Relaxed surfaces of MoS2 (P-3m1)

Miller indices refer to the conventional cell with roughly a = 3.2 Å, c = 6.2 Å. A slab's termination, or an adsorbate's site, needn't be the most stable one. Unless it was free, the lattice is the bulk crystal's, which may come from another functional.

A (01-11) slab (7 Mo and 14 S atoms), relaxed in r2SCAN+rVV10 with the first 9 atoms held:
21
Lattice="3.2192 0 0 -1.6096 6.5901 0 0 0 30.1124" pbc="T T F"
S 1.61 0.564 12.342
Mo 0 2.359 12.53
S 1.61 4.153 12.718
S 0 1.744 14.868
Mo 1.61 3.538 15.056
S 0 5.333 15.244
S 1.61 2.923 17.395
Mo 0 4.718 17.582
S 1.61 6.512 17.77
S 0 5.466 6.475
Mo 0 0.119 7.64
S 1.61 1.881 7.626
S 1.61 6.073 9.794
Mo 1.61 1.343 10.149
S 0 3.095 10.196
S 0 3.982 19.917
Mo 1.61 5.734 19.964
S 1.61 1.004 20.318
Mo 1.61 0.368 22.472
S 1.61 5.196 22.486
S 0 1.61 23.638

A (01-12) slab (8 Mo and 16 S atoms), relaxed in r2SCAN+rVV10 with the first 10 atoms held:
24
Lattice="3.2192 0 0 0 8.1699 0 0 0 29.5965" pbc="T T F"
Mo 0 3.805 11.742
S 1.61 2.041 12.118
S 0 7.473 13.403
Mo 1.61 5.708 13.779
S 0 3.944 14.156
S 1.61 1.206 15.441
Mo 0 7.611 15.817
S 1.61 5.846 16.193
S 0 3.109 17.478
Mo 1.61 1.344 17.855
S 1.61 6.764 7.102
S 1.61 1.812 7.241
Mo 0 0.144 7.812
S 0 3.811 9.293
Mo 1.61 2.122 9.794
S 0 0.235 10.052
S 1.61 5.577 11.378
S 0 7.742 18.218
S 1.61 4.914 19.544
Mo 0 3.027 19.802
S 1.61 1.338 20.304
Mo 1.61 5.005 21.785
S 0 3.338 22.356
S 0 6.556 22.494

A (10-12) slab (8 Mo and 16 S atoms), relaxed in r2SCAN+rVV10 with the first 12 atoms held:
24
Lattice="3.2192 0 0 0 8.1699 0 0 0 32.3134" pbc="T T F"
S 1.61 1.055 12.797
Mo 1.61 6.826 13.1
S 1.61 4.427 13.403
S 0 7.322 14.835
Mo 0 4.923 15.138
S 0 2.524 15.441
S 1.61 5.42 16.873
Mo 1.61 3.021 17.176
S 1.61 0.622 17.478
S 0 3.517 18.91
Mo 0 1.118 19.213
S 0 6.889 19.516
S 0 2.804 7.466
Mo 1.61 2.168 9.044
S 1.61 8.098 9.335
S 0 2.868 10.65
Mo 0 0.36 11.185
S 0 6.207 11.37
S 1.61 1.737 20.944
Mo 1.61 7.584 21.128
S 1.61 5.076 21.664
S 0 8.015 22.979
Mo 0 5.776 23.269
S 1.61 5.14 24.848

A (10-13) slab (10 Mo and 20 S atoms), relaxed in r2SCAN+rVV10 with the first 18 atoms held:
30
Lattice="3.2192 0 0 1.6096 10.2767 0 0 0 32.757" pbc="T T F"
S 3.219 4.528 12.15
Mo 3.219 6.939 12.329
S 3.219 9.351 12.507
S 1.61 2.259 13.77
Mo 1.61 4.67 13.949
S 1.61 7.082 14.127
S 1.61 10.267 15.39
Mo 3.219 2.401 15.569
S 3.219 4.813 15.747
S 3.219 7.998 17.01
Mo 1.61 0.132 17.188
S 1.61 2.544 17.367
S 1.61 5.729 18.63
Mo 1.61 8.14 18.808
S 3.219 0.275 18.987
S 3.219 3.46 20.25
Mo 3.219 5.871 20.428
S 3.219 8.282 20.607
S 3.219 1.884 7.665
S 3.219 8.952 8.9
Mo 1.61 0.93 9.073
S 1.61 6.661 10.511
S 3.219 1.284 10.787
Mo 1.61 8.975 10.797
S 1.61 1.249 21.97
Mo 1.61 3.835 21.96
S 1.61 6.15 22.246
Mo 3.219 1.603 23.684
S 3.219 3.858 23.857
S 1.61 0.65 25.092

A (0001) slab (3 Mo and 6 S atoms), relaxed in r2SCAN+rVV10:
9
Lattice="3.2192 0 0 -1.6096 2.7879 0 0 0 29.616" pbc="T T F"
S 1.61 0.929 7.286
Mo 0 0 8.839
S 0 1.859 10.387
S 1.61 0.929 13.261
Mo 0 0 14.808
S 0 1.859 16.355
S 1.61 0.929 19.229
Mo 0 0 20.777
S 0 1.859 22.33

A (10-11) slab (7 Mo and 14 S atoms), relaxed in r2SCAN+rVV10 with the first 11 atoms held:
21
Lattice="3.2192 0 0 1.6096 6.5901 0 0 0 32.7297" pbc="T T F"
S 3.219 0.864 12.342
S 1.61 4.06 12.809
Mo 1.61 1.872 13.839
S 3.219 6.275 14.868
S 3.219 2.881 15.335
Mo 3.219 0.693 16.365
S 1.61 5.095 17.395
S 1.61 1.701 17.861
Mo 3.219 6.104 18.891
S 3.219 3.916 19.921
S 3.219 0.522 20.387
S 3.219 4.285 7.198
Mo 1.61 4.135 8.896
S 1.61 2.057 9.777
S 3.219 5.261 10.238
Mo 3.219 2.998 11.419
Mo 1.61 4.978 21.31
S 1.61 2.715 22.491
S 3.219 5.919 22.953
Mo 3.219 3.84 23.834
S 1.61 3.69 25.531

A (20-21) slab (10 Mo and 20 S atoms), relaxed in r2SCAN+rVV10 with the first 12 atoms held:
30
Lattice="3.2192 0 0 1.6096 12.2637 0 0 0 29.3104" pbc="T T F"
S 1.61 5.842 12.518
Mo 3.219 10.362 12.619
S 3.219 2.619 12.72
S 1.61 11.657 13.876
Mo 1.61 3.914 13.976
S 3.219 8.434 14.077
S 3.219 5.209 15.233
Mo 1.61 9.729 15.334
S 1.61 1.985 15.435
S 3.219 11.023 16.591
Mo 3.219 3.28 16.691
S 1.61 7.8 16.792
S 3.219 4.829 7.016
S 3.219 10.487 8.412
Mo 1.61 5.103 8.702
S 3.219 6.505 9.755
S 1.61 3.238 9.97
Mo 1.61 10.874 10.085
S 1.61 0.049 11.096
Mo 3.219 4.532 11.329
S 1.61 9.015 11.355
S 1.61 4.627 17.955
Mo 3.219 9.111 17.981
S 3.219 1.33 18.214
Mo 1.61 2.768 19.225
S 1.61 10.404 19.34
S 3.219 7.137 19.555
Mo 1.61 8.54 20.608
S 3.219 3.155 20.898
S 3.219 8.814 22.294
